Relaxed structures: In0.1875Ga0.8125As0.0625Sb0.9375/In0.1875Al0.8125As0.125Sb0.875 on GaSb(001)

Each layer is strained to the substrate's lattice, and an alloy is one quasirandom cell.

A superlattice of the two layers (Al20As5Ga20In8Sb43), relaxed in r2SCAN:
96
Lattice="8.6394 0 0 0 8.6394 0 0 0 37.3021" pbc="T T T"
Ga 4.348 4.216 0.648
Ga 4.314 0.083 0.736
Ga 8.6 4.311 0.729
In 0.016 0 0.803
Sb 2.187 4.305 2.197
Sb 6.44 4.293 2.263
Sb 2.269 0.009 2.418
Sb 6.38 0.016 2.38
Ga 2.193 2.234 3.844
Ga 2.218 6.399 3.848
Ga 6.416 6.442 3.828
Ga 6.445 2.19 3.865
Sb 0.005 2.262 5.321
Sb 8.622 6.361 5.307
Sb 4.311 2.195 5.429
Sb 4.334 6.439 5.461
Ga 4.3 0.015 6.938
In 0.029 8.635 6.914
Ga 4.401 4.298 7.019
Ga 8.565 4.303 6.991
As 6.475 4.237 8.401
Sb 6.4 0.093 8.509
Sb 2.174 4.323 8.489
Sb 2.246 8.635 8.599
Ga 6.449 2.303 9.974
In 6.45 6.354 9.987
Ga 2.191 2.202 10.071
Ga 2.2 6.44 10.08
Sb 8.621 2.284 11.517
Sb 4.338 2.215 11.624
Sb 0.074 6.374 11.608
Sb 4.258 6.457 11.714
Ga 4.326 0.034 13.175
In 8.628 0.033 13.156
Ga 0.035 4.304 13.226
Ga 4.295 4.314 13.239
Sb 6.476 4.326 14.728
Sb 2.239 0.025 14.796
Sb 6.396 0.004 14.803
Sb 2.174 4.306 14.818
Ga 6.446 2.186 16.287
Ga 2.187 6.505 16.336
Ga 6.458 6.462 16.3
Ga 2.199 2.146 16.358
Sb 8.615 2.205 17.793
Sb 8.623 6.45 17.831
Sb 4.353 2.144 17.907
Sb 4.344 6.511 17.897
Al 4.326 4.329 19.394
Al 8.63 4.303 19.39
Al 4.432 0.006 19.521
In 8.538 0.034 19.544
Sb 2.167 4.297 20.932
Sb 6.468 4.312 20.947
Sb 2.261 0.028 21.071
As 6.363 0.033 21.096
Al 6.451 6.555 22.42
Al 6.361 2.115 22.511
Al 2.164 6.441 22.497
Al 2.277 2.207 22.593
As 4.339 2.246 23.996
Sb 8.62 2.227 23.977
Sb 4.331 6.393 24.007
Sb 8.609 6.41 23.982
Al 4.334 4.209 25.529
In 0.002 0.002 25.642
In 4.317 0.088 25.561
Al 8.622 4.311 25.619
Sb 2.19 4.298 27.153
Sb 6.446 4.297 27.155
Sb 2.179 0.008 27.344
Sb 6.459 0.006 27.339
Al 2.176 2.193 28.817
Al 6.463 2.203 28.796
Al 2.191 6.436 28.798
Al 6.45 6.423 28.777
Sb 8.625 2.249 30.318
Sb 8.626 6.388 30.323
Sb 4.336 2.147 30.385
Sb 4.337 6.487 30.387
Al 4.324 4.316 31.898
Al 4.417 0 31.99
In 8.545 0.015 31.994
Al 8.629 4.302 31.969
Sb 2.254 0.017 33.544
As 6.364 0.025 33.543
Sb 2.198 4.288 33.474
Sb 6.435 4.3 33.488
Al 6.428 6.576 34.91
Al 6.336 2.072 35.01
Al 2.185 6.454 35.004
Al 2.299 2.171 35.101
Sb 8.618 2.214 36.434
Sb 8.603 6.418 36.44
As 4.339 2.127 36.544
Sb 4.334 6.496 36.549
